Relaxed structures: Pm-3m HoTl(110) on Pnma SrV2O6(101)

3 cells of HoTl(110) on 1 of SrV2O6(101), with [001] along [010]; the film is strained by +0.0% and −2.3% in the plane and +1.7% along its normal. The learned potential PET-MAD placed the film on the substrate, for up to three pairs of terminations. DFT then relaxed up to 6 Å on each side of the interface, with the rest of the substrate held and the rest of the film rigid, and the same atoms of each slab alone.

The interface (15 Ho, 72 O, 12 Sr, 15 Tl and 24 V atoms), relaxed in r2SCAN+rVV10:
138
Lattice="3.6458 0 0 0 15.8284 0 0 0 50.4" pbc="T T F"
O 2.736 6.302 7.514
O 2.735 8.999 7.957
O 2.734 1.391 8.207
Sr 2.729 3.742 8.244
V 2.733 7.486 8.638
O 0.908 4.739 9.238
O 0.91 7.485 9.241
O 2.735 14.71 9.176
O 2.735 12.021 9.327
Sr 0.91 10.283 9.359
V 2.732 1.047 9.835
O 0.91 0.642 10.23
V 2.734 13.46 10.202
O 2.736 2.61 10.443
O 2.734 6.326 10.421
V 0.918 5.833 10.488
O 2.734 8.997 10.722
O 0.911 13.567 10.772
O 2.733 -0.001 11.689
O 0.909 4.864 11.83
O 0.915 10.915 11.767
O 0.911 7.534 12.104
V 2.734 8.147 12.141
V 0.914 0.154 12.201
O 2.735 12.904 12.203
V 0.914 12.399 12.403
O 0.911 1.621 12.966
Sr 2.734 3.457 13.113
O 2.734 6.34 13.211
O 2.734 9.212 13.385
O 0.911 14.772 13.362
V 0.911 6.275 13.768
O 0.911 12.187 14.084
O 0.911 4.715 14.425
O 0.911 7.296 15.025
Sr 2.734 13.776 14.966
O 2.734 0.473 15.064
Sr 0.911 9.821 15.123
O 2.734 3.054 15.665
O 2.734 11.41 16.006
V 2.734 1.494 16.321
O 2.734 8.825 16.727
O 0.911 14.385 16.705
O 0.911 1.429 16.879
Sr 0.911 4.312 16.977
O 2.734 6.148 17.123
V 2.734 11.173 17.682
O 2.734 0.242 17.942
V 2.734 7.615 17.881
O 0.911 10.65 17.886
V 0.911 15.491 17.93
O 2.734 3.014 18.348
O 2.734 12.648 18.349
O 0.911 7.773 18.438
O 2.734 9.924 19.305
O 0.911 5.05 19.394
O 0.911 14.683 19.395
O 0.911 1.627 19.801
V 2.734 2.206 19.813
O 2.734 7.048 19.856
V 0.911 10.083 19.862
V 0.911 6.525 20.061
O 0.911 11.55 20.62
Sr 2.734 13.386 20.766
O 2.734 0.441 20.864
O 2.734 3.313 21.038
O 0.911 8.872 21.016
V 0.911 0.376 21.422
O 0.911 6.287 21.737
O 0.911 14.644 22.078
Sr 2.734 7.877 22.62
O 0.911 1.397 22.679
O 2.734 10.402 22.718
Sr 0.911 3.922 22.777
O 2.734 12.983 23.318
O 2.734 5.511 23.659
V 2.734 11.423 23.974
O 2.734 2.926 24.381
O 0.911 8.485 24.358
O 0.911 11.358 24.532
Sr 0.911 14.241 24.631
O 2.735 0.249 24.782
V 2.735 5.274 25.303
V 2.734 1.719 25.542
O 0.913 4.806 25.589
V 0.914 9.592 25.57
O 2.735 6.829 25.758
O 2.737 10.25 25.769
O 0.911 2.119 26.101
O 2.737 12.919 26.453
O 0.912 15.194 26.868
O 2.735 4.208 27.099
O 0.915 8.725 27.149
V 2.739 11.579 27.437
O 2.734 1.288 27.49
V 0.913 4.042 27.535
V 0.911 0.86 27.586
O 0.916 11.258 27.661
Sr 2.739 7.205 28.014
O 0.915 5.54 28.592
O 0.913 2.892 28.812
O 2.739 9.838 28.791
Sr 0.917 13.822 28.793
V 0.916 9.526 28.933
O 2.74 12.454 29.221
O 0.908 0.287 29.292
O 0.916 7.957 29.675
O 0.916 10.481 30.621
Ho 0.921 1.774 30.709
Ho 0.919 5.934 30.669
Ho 2.739 11.41 31.067
Tl 2.743 14.825 31.904
Tl 2.744 3.858 32.218
Tl 2.743 7.995 32.19
Ho 0.922 13.881 34.369
Tl 2.745 0.688 34.492
Tl 2.745 11.302 34.49
Ho 0.922 3.352 34.637
Tl 2.746 6.013 34.563
Ho 0.922 8.719 34.589
Ho 0.923 0.802 37.234
Tl 2.745 3.44 37.234
Ho 0.923 6.078 37.234
Tl 2.745 8.716 37.234
Ho 0.923 11.354 37.234
Tl 2.745 13.992 37.234
Tl 2.743 0.812 39.949
Ho 0.921 3.447 39.939
Tl 2.743 6.088 39.949
Ho 0.921 8.723 39.939
Tl 2.743 11.364 39.949
Ho 0.921 13.999 39.939
Ho 0.916 0.811 42.671
Ho 0.916 6.087 42.671
Ho 0.916 11.363 42.671
Tl 2.738 3.447 42.793
Tl 2.738 8.723 42.793
Tl 2.738 13.999 42.793

The slab of Pnma SrV2O6(101) alone (72 O, 12 Sr and 24 V atoms), relaxed in r2SCAN+rVV10:
108
Lattice="3.6458 0 0 0 15.8284 0 0 0 35.84" pbc="T T F"
O 2.736 6.302 6.562
O 2.735 8.999 7.005
O 2.734 1.391 7.256
Sr 2.729 3.742 7.292
V 2.733 7.486 7.686
O 2.735 14.71 8.224
O 0.908 4.739 8.286
O 0.91 7.485 8.289
Sr 0.91 10.283 8.407
O 2.735 12.021 8.375
V 2.732 1.047 8.883
O 0.91 0.642 9.278
V 2.734 13.46 9.25
O 2.736 2.61 9.491
V 0.918 5.833 9.536
O 2.734 6.326 9.469
O 2.734 8.997 9.77
O 0.911 13.567 9.82
O 2.733 -0.001 10.737
O 0.915 10.915 10.815
O 0.909 4.864 10.878
V 0.914 0.154 11.249
O 0.911 7.534 11.152
V 2.734 8.147 11.189
O 2.735 12.904 11.251
V 0.914 12.399 11.451
O 0.911 1.621 12.014
Sr 2.734 3.457 12.161
O 2.734 6.34 12.259
O 2.734 9.212 12.433
O 0.911 14.772 12.41
V 0.911 6.275 12.816
O 0.911 12.187 13.132
O 0.911 4.715 13.473
Sr 2.734 13.776 14.014
O 2.734 0.473 14.112
O 0.911 7.296 14.073
Sr 0.911 9.821 14.171
O 2.734 3.054 14.713
O 2.734 11.41 15.053
V 2.734 1.494 15.369
O 2.734 8.825 15.775
O 0.911 14.385 15.753
O 0.911 1.429 15.927
Sr 0.911 4.312 16.025
O 2.734 6.148 16.171
V 2.734 11.173 16.73
V 2.734 7.615 16.929
O 0.911 10.65 16.934
O 2.734 0.242 16.99
V 0.911 15.491 16.978
O 2.734 3.014 17.396
O 2.734 12.648 17.397
O 0.911 7.773 17.486
O 0.911 5.05 18.442
O 2.734 9.924 18.353
O 0.911 14.683 18.443
O 0.911 1.627 18.849
V 2.734 2.206 18.861
O 2.734 7.048 18.904
V 0.911 10.083 18.91
V 0.911 6.525 19.109
O 0.911 11.55 19.668
Sr 2.734 13.386 19.814
O 2.734 0.441 19.912
O 2.734 3.313 20.086
O 0.911 8.872 20.064
V 0.911 0.376 20.47
O 0.911 6.287 20.785
O 0.911 14.644 21.126
O 0.911 1.397 21.727
Sr 2.734 7.877 21.668
Sr 0.911 3.922 21.825
O 2.734 10.402 21.766
O 2.734 12.983 22.366
O 2.734 5.511 22.707
V 2.734 11.423 23.023
O 2.734 2.926 23.429
O 0.911 8.485 23.406
O 0.911 11.358 23.58
Sr 0.911 14.241 23.678
O 2.734 0.209 23.822
V 2.734 5.319 24.385
V 2.734 1.692 24.565
O 0.911 4.806 24.588
V 0.912 9.554 24.646
O 2.734 10.171 24.691
O 2.734 6.808 25.013
O 2.734 12.836 24.969
O 0.911 1.859 25.087
O 2.734 4.138 26.008
O 0.911 8.71 26.074
V 2.737 11.869 26.309
O 0.911 15.068 26.334
O 0.912 11.376 26.369
O 2.733 1.211 26.549
V 0.911 4.238 26.575
V 0.909 0.807 26.937
O 0.911 5.673 27.45
Sr 2.734 7.421 27.427
O 2.734 10.213 27.548
O 0.91 2.983 27.595
O 2.735 12.966 27.561
V 0.911 10.2 28.145
O 0.909 0.47 28.563
Sr 0.913 13.951 28.561
O 0.911 8.689 28.831
O 0.912 11.379 29.271

The strained slab of Pm-3m HoTl(110) alone (15 Ho and 15 Tl atoms), relaxed in r2SCAN+rVV10:
30
Lattice="3.6458 0 0 0 15.8284 0 0 0 25.6" pbc="T T F"
Tl 2.8 3.647 7.294
Tl 2.8 8.923 7.294
Tl 2.801 14.2 7.292
Ho 0.976 0.958 7.415
Ho 0.977 6.235 7.415
Ho 0.976 11.511 7.414
Tl 2.797 0.648 10.076
Ho 0.974 3.289 10.126
Tl 2.797 5.924 10.075
Ho 0.974 8.566 10.126
Tl 2.797 11.201 10.075
Ho 0.974 13.842 10.125
Ho 0.969 0.496 12.787
Tl 2.792 3.134 12.787
Ho 0.969 5.772 12.787
Tl 2.792 8.41 12.787
Ho 0.969 11.048 12.787
Tl 2.792 13.687 12.787
Tl 2.79 0.506 15.502
Ho 0.967 3.141 15.492
Tl 2.79 5.783 15.502
Ho 0.967 8.417 15.492
Tl 2.79 11.059 15.502
Ho 0.967 13.693 15.492
Ho 0.963 0.506 18.224
Ho 0.963 5.782 18.224
Ho 0.963 11.058 18.224
Tl 2.785 3.142 18.346
Tl 2.785 8.418 18.346
Tl 2.785 13.694 18.346
